Relaxed structures from a DFT study of RhCl(CO)2 adsorbed on Rh(111) precovered with 11.9 H per nm²

They can include metastable forms and reference structures, such as a clean host or a free molecule. Learned potentials proposed many of the starting structures, and made any amorphous part.

A slab (C2ClH12O2Rh65), relaxed in rev-vdW-DF2 with the first 32 atoms held:
82
Lattice="10.7803 0 0 -5.3901 9.336 0 0 0 25" pbc="T T F"
Rh 0 1.556 6
Rh 2.695 1.556 6
Rh 5.39 1.556 6
Rh 8.085 1.556 6
Rh -1.347 3.89 6
Rh 1.347 3.89 6
Rh 4.043 3.89 6
Rh 6.738 3.89 6
Rh -2.695 6.224 6
Rh 0 6.224 6
Rh 2.695 6.224 6
Rh 5.39 6.224 6
Rh -4.043 8.558 6
Rh -1.348 8.558 6
Rh 1.348 8.558 6
Rh 4.043 8.558 6
Rh 1.347 0.778 8.2
Rh 4.043 0.778 8.2
Rh 6.738 0.778 8.2
Rh 9.433 0.778 8.2
Rh 0 3.112 8.2
Rh 2.695 3.112 8.2
Rh 5.39 3.112 8.2
Rh 8.085 3.112 8.2
Rh -1.347 5.446 8.2
Rh 1.347 5.446 8.2
Rh 4.043 5.446 8.2
Rh 6.738 5.446 8.2
Rh -2.695 7.78 8.2
Rh 0 7.78 8.2
Rh 2.695 7.78 8.2
Rh 5.39 7.78 8.2
Rh 0.001 0.006 10.37
Rh 2.694 0.006 10.383
Rh 1.364 2.322 10.414
Rh 4.029 2.33 10.379
Rh 6.724 2.337 10.37
Rh 9.43 2.336 10.362
Rh -2.694 4.67 10.368
Rh -0.002 4.662 10.367
Rh 2.687 4.664 10.367
Rh 5.388 4.668 10.368
Rh -4.044 7.004 10.366
Rh -1.353 6.992 10.353
Rh 1.342 7.003 10.366
Rh 4.043 7.002 10.361
Rh -0.01 9.332 10.365
Rh 2.683 9.335 10.378
Rh 5.401 1.547 12.543
Rh 8.048 1.55 12.555
Rh -0.036 1.567 12.594
Rh -1.359 3.899 12.61
Rh 1.325 3.911 12.602
Rh 4.026 3.899 12.577
Rh 6.73 3.893 12.59
Rh -2.695 6.248 12.592
Rh 5.367 6.24 12.595
Rh -0.014 6.264 12.552
Rh 2.678 6.259 12.558
Rh -4.055 8.565 12.582
Rh -1.325 8.574 12.555
Rh 1.342 8.558 12.594
Rh 4.003 8.557 12.565
Rh 2.732 1.534 12.968
H 5.395 3.142 13.532
H 1.35 5.466 13.544
H 1.187 0.723 13.573
H 9.383 0.765 13.555
H 0.001 3.114 13.588
H 8.059 3.106 13.568
H 2.67 3.258 13.603
H -1.355 5.468 13.564
H 4.028 5.469 13.553
H 6.728 5.457 13.557
H -2.653 7.808 13.559
H 5.365 7.78 13.558
Rh 4.591 0.528 14.819
C 2.819 1.366 14.997
Cl 1.11 8.392 14.95
O 2.08 1.647 15.867
C 5.282 1.707 16.108
O 5.747 2.501 16.797

A slab (C2ClH12O2Rh65), relaxed in rev-vdW-DF2 with the first 32 atoms held:
82
Lattice="10.7803 0 0 -5.3901 9.336 0 0 0 25" pbc="T T F"
Rh 0 1.556 6
Rh 2.695 1.556 6
Rh 5.39 1.556 6
Rh 8.085 1.556 6
Rh -1.347 3.89 6
Rh 1.347 3.89 6
Rh 4.043 3.89 6
Rh 6.738 3.89 6
Rh -2.695 6.224 6
Rh 0 6.224 6
Rh 2.695 6.224 6
Rh 5.39 6.224 6
Rh -4.043 8.558 6
Rh -1.348 8.558 6
Rh 1.348 8.558 6
Rh 4.043 8.558 6
Rh 1.347 0.778 8.2
Rh 4.043 0.778 8.2
Rh 6.738 0.778 8.2
Rh 9.433 0.778 8.2
Rh 0 3.112 8.2
Rh 2.695 3.112 8.2
Rh 5.39 3.112 8.2
Rh 8.085 3.112 8.2
Rh -1.347 5.446 8.2
Rh 1.347 5.446 8.2
Rh 4.043 5.446 8.2
Rh 6.738 5.446 8.2
Rh -2.695 7.78 8.2
Rh 0 7.78 8.2
Rh 2.695 7.78 8.2
Rh 5.39 7.78 8.2
Rh 0.002 0.006 10.37
Rh 2.694 0.006 10.383
Rh 1.364 2.322 10.414
Rh 4.029 2.33 10.379
Rh 6.724 2.337 10.37
Rh 9.43 2.336 10.362
Rh -2.694 4.67 10.368
Rh -0.002 4.663 10.367
Rh 2.687 4.664 10.367
Rh 5.388 4.668 10.368
Rh -4.044 7.004 10.366
Rh -1.353 6.992 10.353
Rh 1.342 7.003 10.366
Rh 4.043 7.002 10.361
Rh -0.01 9.332 10.365
Rh 2.683 9.335 10.378
Rh 5.4 1.548 12.541
Rh 8.048 1.55 12.555
Rh -0.036 1.567 12.594
Rh -1.359 3.899 12.609
Rh 1.325 3.912 12.603
Rh 4.025 3.899 12.576
Rh 6.73 3.894 12.589
Rh -2.695 6.248 12.592
Rh 5.367 6.24 12.595
Rh -0.014 6.265 12.552
Rh 2.677 6.26 12.558
Rh -4.055 8.565 12.582
Rh -1.325 8.574 12.555
Rh 1.342 8.559 12.594
Rh 4.003 8.557 12.565
Rh 2.731 1.535 12.968
H 5.395 3.144 13.53
H 1.349 5.466 13.545
H 1.186 0.723 13.575
H 9.383 0.766 13.556
H 0.001 3.115 13.588
H 8.058 3.107 13.568
H 2.671 3.259 13.602
H -1.355 5.468 13.564
H 4.028 5.469 13.553
H 6.728 5.457 13.557
H -2.653 7.808 13.559
H 5.365 7.78 13.558
Rh 4.592 0.534 14.817
C 2.819 1.367 14.996
Cl 1.111 8.395 14.951
O 2.081 1.646 15.868
C 5.286 1.732 16.086
O 5.748 2.543 16.757

A slab (C2ClH12O2Rh65), relaxed in rev-vdW-DF2 with the first 32 atoms held:
82
Lattice="10.7803 0 0 -5.3901 9.336 0 0 0 25" pbc="T T F"
Rh 0 1.556 6
Rh 2.695 1.556 6
Rh 5.39 1.556 6
Rh 8.085 1.556 6
Rh -1.347 3.89 6
Rh 1.347 3.89 6
Rh 4.043 3.89 6
Rh 6.738 3.89 6
Rh -2.695 6.224 6
Rh 0 6.224 6
Rh 2.695 6.224 6
Rh 5.39 6.224 6
Rh -4.043 8.558 6
Rh -1.348 8.558 6
Rh 1.348 8.558 6
Rh 4.043 8.558 6
Rh 1.347 0.778 8.2
Rh 4.043 0.778 8.2
Rh 6.738 0.778 8.2
Rh 9.433 0.778 8.2
Rh 0 3.112 8.2
Rh 2.695 3.112 8.2
Rh 5.39 3.112 8.2
Rh 8.085 3.112 8.2
Rh -1.347 5.446 8.2
Rh 1.347 5.446 8.2
Rh 4.043 5.446 8.2
Rh 6.738 5.446 8.2
Rh -2.695 7.78 8.2
Rh 0 7.78 8.2
Rh 2.695 7.78 8.2
Rh 5.39 7.78 8.2
Rh 5.388 0.001 10.359
Rh 8.081 0.009 10.378
Rh 1.338 2.333 10.373
Rh 4.042 2.334 10.361
Rh 6.74 2.337 10.383
Rh 9.424 2.332 10.37
Rh -0.017 4.66 10.388
Rh 2.694 4.665 10.365
Rh 5.405 4.658 10.396
Rh 8.077 4.661 10.38
Rh -1.353 6.997 10.367
Rh 1.342 6.999 10.361
Rh 4.035 6.999 10.364
Rh 6.734 6.999 10.365
Rh -2.698 9.332 10.372
Rh 5.388 9.335 10.359
Rh 5.385 1.557 12.532
Rh -0.032 1.542 12.575
Rh 2.691 1.562 12.602
Rh -1.376 3.877 12.581
Rh 1.331 3.889 12.6
Rh 4.027 3.877 12.563
Rh -2.716 6.235 12.579
Rh -0.02 6.227 12.599
Rh 2.673 6.218 12.602
Rh 5.361 6.233 12.589
Rh -4.07 8.571 12.594
Rh -1.35 8.568 12.604
Rh 1.328 8.571 12.552
Rh 4.023 8.576 12.551
Rh 8.068 1.509 12.68
Rh 6.676 3.859 12.745
H 2.683 7.764 13.53
H 1.333 0.777 13.568
H 4.042 0.782 13.567
H 0.023 3.084 13.557
H 2.689 3.105 13.575
H 1.326 5.44 13.586
H 4.035 5.444 13.562
H -1.358 5.48 13.551
H 6.71 5.571 13.56
H -2.705 7.794 13.562
H -0.013 7.784 13.572
H 5.376 7.794 13.563
C 8.061 1.175 14.639
C 6.385 3.477 14.677
Rh 8.328 3.129 14.816
O 7.953 0.345 15.468
O 5.541 3.461 15.497
Cl -1.532 4.484 16.348

A slab (C2ClH12O2Rh65), relaxed in rev-vdW-DF2 with the first 32 atoms held:
82
Lattice="10.7803 0 0 -5.3901 9.336 0 0 0 25" pbc="T T F"
Rh 0 1.556 6
Rh 2.695 1.556 6
Rh 5.39 1.556 6
Rh 8.085 1.556 6
Rh -1.347 3.89 6
Rh 1.347 3.89 6
Rh 4.043 3.89 6
Rh 6.738 3.89 6
Rh -2.695 6.224 6
Rh 0 6.224 6
Rh 2.695 6.224 6
Rh 5.39 6.224 6
Rh -4.043 8.558 6
Rh -1.348 8.558 6
Rh 1.348 8.558 6
Rh 4.043 8.558 6
Rh 1.347 0.778 8.2
Rh 4.043 0.778 8.2
Rh 6.738 0.778 8.2
Rh 9.433 0.778 8.2
Rh 0 3.112 8.2
Rh 2.695 3.112 8.2
Rh 5.39 3.112 8.2
Rh 8.085 3.112 8.2
Rh -1.347 5.446 8.2
Rh 1.347 5.446 8.2
Rh 4.043 5.446 8.2
Rh 6.738 5.446 8.2
Rh -2.695 7.78 8.2
Rh 0 7.78 8.2
Rh 2.695 7.78 8.2
Rh 5.39 7.78 8.2
Rh 10.761 0.005 10.349
Rh 2.692 0 10.353
Rh 8.083 0.001 10.367
Rh 1.356 2.332 10.39
Rh 4.035 2.335 10.376
Rh 6.732 2.337 10.369
Rh 9.428 2.34 10.37
Rh 0 4.67 10.371
Rh 2.693 4.672 10.374
Rh 5.388 4.676 10.376
Rh 8.084 4.664 10.363
Rh -4.039 6.997 10.35
Rh -1.344 7.013 10.392
Rh 1.348 7.003 10.375
Rh 4.043 6.999 10.383
Rh -0.005 9.333 10.376
Rh -4.064 8.569 12.488
Rh 2.676 1.509 12.618
Rh -0.003 1.554 12.56
Rh 5.377 1.563 12.566
Rh 8.069 1.568 12.606
Rh -1.368 3.906 12.604
Rh 1.343 3.88 12.598
Rh 4.044 3.896 12.598
Rh 6.727 3.92 12.575
Rh -2.725 6.237 12.588
Rh -0.016 6.23 12.596
Rh 2.69 6.227 12.604
Rh 5.426 6.224 12.623
Rh -1.387 8.575 12.595
Rh 1.335 8.567 12.598
Rh 4.035 8.573 12.593
H 6.718 0.776 13.574
H 9.437 0.782 13.567
H 0.011 3.099 13.562
H 2.687 3.115 13.556
H 5.375 3.124 13.567
H 8.072 3.13 13.573
H 1.347 5.438 13.571
H 4.051 5.447 13.572
H -1.368 5.476 13.572
H 0.015 7.763 13.556
H 2.701 7.783 13.574
H 5.418 7.894 13.643
Cl 3.149 0.121 14.676
Rh -3.864 7.223 14.762
C -3.262 5.706 15.673
O 7.829 4.757 16.246
C 5.778 7.806 16.151
O 5.042 8.097 16.986

A slab (C2ClH12O2Rh65), relaxed in rev-vdW-DF2 with the first 32 atoms held:
82
Lattice="10.7803 0 0 -5.3901 9.336 0 0 0 25" pbc="T T F"
Rh 0 1.556 6
Rh 2.695 1.556 6
Rh 5.39 1.556 6
Rh 8.085 1.556 6
Rh -1.347 3.89 6
Rh 1.347 3.89 6
Rh 4.043 3.89 6
Rh 6.738 3.89 6
Rh -2.695 6.224 6
Rh 0 6.224 6
Rh 2.695 6.224 6
Rh 5.39 6.224 6
Rh -4.043 8.558 6
Rh -1.348 8.558 6
Rh 1.348 8.558 6
Rh 4.043 8.558 6
Rh 1.347 0.778 8.2
Rh 4.043 0.778 8.2
Rh 6.738 0.778 8.2
Rh 9.433 0.778 8.2
Rh 0 3.112 8.2
Rh 2.695 3.112 8.2
Rh 5.39 3.112 8.2
Rh 8.085 3.112 8.2
Rh -1.347 5.446 8.2
Rh 1.347 5.446 8.2
Rh 4.043 5.446 8.2
Rh 6.738 5.446 8.2
Rh -2.695 7.78 8.2
Rh 0 7.78 8.2
Rh 2.695 7.78 8.2
Rh 5.39 7.78 8.2
Rh 8.083 0.001 10.366
Rh 10.768 0.002 10.357
Rh 1.347 2.336 10.37
Rh 4.04 2.335 10.364
Rh 6.734 2.337 10.37
Rh 9.425 2.339 10.373
Rh -0.002 4.67 10.369
Rh 2.694 4.674 10.374
Rh 5.389 4.675 10.378
Rh 8.083 4.666 10.364
Rh -4.039 6.998 10.352
Rh -1.345 7.011 10.388
Rh 1.345 7.003 10.375
Rh 4.043 7.001 10.384
Rh -2.698 9.334 10.359
Rh -0.012 9.329 10.391
Rh -4.048 8.579 12.517
Rh 2.681 1.53 12.551
Rh 0.01 1.552 12.565
Rh 5.36 1.559 12.57
Rh 8.068 1.567 12.607
Rh -1.368 3.909 12.604
Rh 1.342 3.878 12.596
Rh 4.045 3.892 12.603
Rh 6.728 3.917 12.576
Rh -2.726 6.239 12.578
Rh -0.014 6.227 12.592
Rh 2.689 6.227 12.602
Rh 5.421 6.225 12.621
Rh -1.395 8.595 12.639
Rh 1.334 8.568 12.593
Rh 4.037 8.576 12.59
H 0.046 7.752 13.545
H 6.708 0.776 13.571
H 9.441 0.783 13.564
H 0.007 3.101 13.561
H 2.686 3.102 13.555
H 5.376 3.121 13.569
H 8.075 3.126 13.571
H 1.345 5.435 13.568
H -1.372 5.481 13.572
H 4.049 5.45 13.572
H 2.705 7.784 13.57
H 5.41 7.905 13.629
Rh -3.907 7.129 14.752
Cl -2.062 8.846 14.918
C 7.273 5.517 15.627
C 5.724 7.779 16.111
O 7.474 4.534 16.192
O 4.988 8.128 16.922

A slab (C2ClH12O2Rh65), relaxed in rev-vdW-DF2 with the first 32 atoms held:
82
Lattice="10.7803 0 0 -5.3901 9.336 0 0 0 25" pbc="T T F"
Rh 0 1.556 6
Rh 2.695 1.556 6
Rh 5.39 1.556 6
Rh 8.085 1.556 6
Rh -1.347 3.89 6
Rh 1.347 3.89 6
Rh 4.043 3.89 6
Rh 6.738 3.89 6
Rh -2.695 6.224 6
Rh 0 6.224 6
Rh 2.695 6.224 6
Rh 5.39 6.224 6
Rh -4.043 8.558 6
Rh -1.348 8.558 6
Rh 1.348 8.558 6
Rh 4.043 8.558 6
Rh 1.347 0.778 8.2
Rh 4.043 0.778 8.2
Rh 6.738 0.778 8.2
Rh 9.433 0.778 8.2
Rh 0 3.112 8.2
Rh 2.695 3.112 8.2
Rh 5.39 3.112 8.2
Rh 8.085 3.112 8.2
Rh -1.347 5.446 8.2
Rh 1.347 5.446 8.2
Rh 4.043 5.446 8.2
Rh 6.738 5.446 8.2
Rh -2.695 7.78 8.2
Rh 0 7.78 8.2
Rh 2.695 7.78 8.2
Rh 5.39 7.78 8.2
Rh 6.751 2.345 10.35
Rh -0.002 0.006 10.363
Rh 2.689 0.007 10.368
Rh 5.389 0.01 10.362
Rh 8.079 0 10.381
Rh -1.349 2.341 10.364
Rh 1.358 2.326 10.407
Rh 4.037 2.334 10.37
Rh -2.697 4.672 10.366
Rh -0.001 4.671 10.37
Rh 2.692 4.667 10.357
Rh 5.387 4.67 10.368
Rh -1.354 7.014 10.375
Rh 1.344 7.019 10.392
Rh 4.039 7.005 10.371
Rh 6.732 7.003 10.366
Rh 5.378 1.541 12.537
Rh -1.342 8.571 12.549
Rh -0.034 1.572 12.598
Rh 8.039 1.561 12.554
Rh -1.363 3.901 12.614
Rh 1.34 3.911 12.566
Rh 4.013 3.891 12.559
Rh 6.719 3.885 12.595
Rh -2.703 6.236 12.594
Rh 2.676 6.22 12.589
Rh 5.376 6.226 12.602
Rh -0.022 6.258 12.566
Rh -4.06 8.569 12.572
Rh 4.022 8.57 12.584
Rh 1.305 8.589 12.663
Rh 2.696 1.601 12.783
H 5.394 3.079 13.539
H 2.764 7.725 13.541
H -2.712 7.773 13.534
H 1.236 0.738 13.566
H 9.4 0.77 13.561
H -0.005 3.115 13.57
H 8.061 3.112 13.571
H 4.022 5.439 13.564
H -1.359 5.474 13.577
H 1.338 5.487 13.566
H 6.726 5.452 13.569
H 5.382 7.784 13.561
C 2.913 2.15 14.7
Rh 4.285 0.693 14.765
Cl 0.977 8.953 15.043
O 2.462 2.903 15.484
C -2.061 9.086 16.078
O -2.699 8.442 16.788

A slab (H12Rh64), relaxed in rev-vdW-DF2 with the first 32 atoms held:
76
Lattice="10.7803 0 0 -5.3901 9.336 0 0 0 25" pbc="T T F"
Rh 0 1.556 6
Rh 2.695 1.556 6
Rh 5.39 1.556 6
Rh 8.085 1.556 6
Rh -1.347 3.89 6
Rh 1.347 3.89 6
Rh 4.043 3.89 6
Rh 6.738 3.89 6
Rh -2.695 6.224 6
Rh 0 6.224 6
Rh 2.695 6.224 6
Rh 5.39 6.224 6
Rh -4.043 8.558 6
Rh -1.348 8.558 6
Rh 1.348 8.558 6
Rh 4.043 8.558 6
Rh 1.347 0.778 8.2
Rh 4.043 0.778 8.2
Rh 6.738 0.778 8.2
Rh 9.433 0.778 8.2
Rh 0 3.112 8.2
Rh 2.695 3.112 8.2
Rh 5.39 3.112 8.2
Rh 8.085 3.112 8.2
Rh -1.347 5.446 8.2
Rh 1.347 5.446 8.2
Rh 4.043 5.446 8.2
Rh 6.738 5.446 8.2
Rh -2.695 7.78 8.2
Rh 0 7.78 8.2
Rh 2.695 7.78 8.2
Rh 5.39 7.78 8.2
Rh 0.001 9.335 10.346
Rh 0 -0.001 10.377
Rh 8.091 0.001 10.367
Rh -1.346 2.337 10.374
Rh 1.342 2.335 10.37
Rh 4.042 2.339 10.358
Rh 6.744 2.34 10.365
Rh -2.696 4.668 10.377
Rh -0.005 4.666 10.374
Rh 2.695 4.671 10.368
Rh 5.393 4.673 10.374
Rh -1.351 6.996 10.366
Rh 1.348 6.998 10.366
Rh 4.046 7.002 10.374
Rh 6.735 7.001 10.376
Rh -2.702 9.334 10.368
Rh 5.371 1.525 12.537
Rh 2.72 1.572 12.544
Rh -1.318 8.583 12.542
Rh 1.295 8.588 12.54
Rh 8.045 1.548 12.572
Rh 0.004 1.568 12.606
Rh -1.355 3.895 12.613
Rh 1.364 3.88 12.575
Rh 4.008 3.863 12.571
Rh 6.72 3.88 12.607
Rh -2.693 6.238 12.603
Rh 2.67 6.227 12.596
Rh 5.377 6.229 12.601
Rh -0.011 6.26 12.576
Rh -4.033 8.572 12.605
Rh 4.013 8.574 12.601
H 5.354 3.072 13.547
H 2.643 7.802 13.545
H 1.38 0.801 13.559
H 9.41 0.786 13.562
H 0.016 3.114 13.574
H 8.061 3.103 13.574
H 1.343 5.448 13.557
H 4.019 5.431 13.554
H -1.349 5.467 13.574
H 6.728 5.452 13.568
H -2.667 7.805 13.556
H 5.379 7.791 13.564
